Relaxed surfaces of Ge3Te4 (R-3m)

Miller indices refer to the conventional cell with roughly a = 4.0 Å, c = 40.8 Å. A slab's termination, or an adsorbate's site, needn't be the most stable one. Unless it was free, the lattice is the bulk crystal's, which may come from another functional.

A (0 1 -1 11) slab (15 Ge and 20 Te atoms), relaxed in r2SCAN+rVV10 with the first 13 atoms held:
35
Lattice="4.0103 0 0 2.0051 18.7011 0 0 0 26.4832" pbc="T T F"
Te 4.01 13.435 11.02
Ge 2.005 15.681 11.528
Te 4.01 17.591 11.723
Te 2.005 2.821 12.217
Ge 4.01 4.73 12.411
Te 2.005 6.977 12.919
Ge 4.01 9.023 13.242
Te 2.005 11.07 13.564
Ge 4.01 13.316 14.072
Te 2.005 15.226 14.266
Te 4.01 0.456 14.76
Ge 2.005 2.365 14.955
Te 4.01 4.612 15.463
Te 2.036 7.599 7.139
Te 1.987 12.195 7.502
Ge 4.048 9.427 7.555
Te 4.744 16.021 7.618
Ge 4.008 13.662 8.428
Te 4.035 0.873 8.526
Ge 4.041 18.019 9.156
Te 4.024 5.031 9.677
Ge 2.022 6.927 9.829
Te 4.016 9.308 10.308
Ge 2.011 11.324 10.77
Ge 1.999 6.722 15.714
Te 4.004 8.738 16.176
Ge 1.988 11.12 16.654
Te 3.996 13.015 16.806
Ge 3.98 0.028 17.327
Te 3.986 17.173 17.957
Ge 4.013 4.385 18.055
Te 3.277 2.026 18.866
Ge 3.973 8.619 18.928
Te 2.023 5.851 18.981
Te 1.974 10.448 19.344

A (01-18) slab (12 Ge and 16 Te atoms), relaxed in r2SCAN+rVV10 with the first 14 atoms held:
28
Lattice="4.0103 0 0 0 16.533 0 0 0 23.2105" pbc="T T F"
Ge 2.005 6.327 10.007
Te 0 4.41 10.108
Te 0 0.45 10.225
Te 0 8.625 10.163
Ge 2.005 10.697 10.167
Te 0 12.768 10.17
Ge 2.005 15.066 10.327
Ge 0 4.381 12.884
Te 2.005 2.465 12.985
Te 2.005 6.679 13.04
Ge 0 8.751 13.044
Te 2.005 10.823 13.047
Te 2.005 15.037 13.102
Ge 0 13.121 13.204
Te 0.825 14.821 6.477
Te 2.105 1.983 6.79
Te 1.921 10.847 7.065
Te 2.016 6.387 7.246
Ge 0.026 8.268 7.416
Ge 0.1 0.525 7.625
Ge 3.957 12.585 7.562
Ge 1.905 2.39 15.586
Ge 2.059 6.862 15.649
Ge 1.979 11.18 15.794
Te 3.999 13.061 15.964
Te 0.084 8.601 16.146
Te 3.91 0.932 16.421
Te 1.18 4.627 16.734

A (01-15) slab (12 Ge and 16 Te atoms), relaxed in r2SCAN+rVV10 with the first 12 atoms held:
28
Lattice="4.0103 0 0 2.0051 14.8685 0 0 0 26.1751" pbc="T T F"
Ge 4.01 1.614 10.799
Te 4.01 14.198 11.091
Ge 2.005 12.164 11.488
Te 4.01 10.131 11.885
Ge 2.005 7.846 12.177
Te 4.01 5.986 12.647
Te 4.01 2.123 13.528
Ge 2.005 0.262 13.998
Te 2.005 12.846 14.29
Ge 4.01 10.812 14.687
Te 2.005 8.779 15.084
Ge 4.01 6.494 15.376
Te 4.145 4.277 6.664
Te 2.872 0.682 7.139
Ge 2.136 3.088 7.848
Te 1.9 11.723 8.413
Ge 3.94 13.532 8.56
Ge 4.044 9.278 9.257
Te 2.021 7.404 9.43
Te 2.027 3.591 10.393
Te 1.984 4.517 15.782
Te 1.989 0.704 16.745
Ge 1.971 13.699 16.918
Ge 2.076 9.444 17.615
Te 4.116 11.253 17.762
Ge 1.874 5.02 18.327
Te 1.138 7.427 19.036
Te 3.875 3.831 19.511
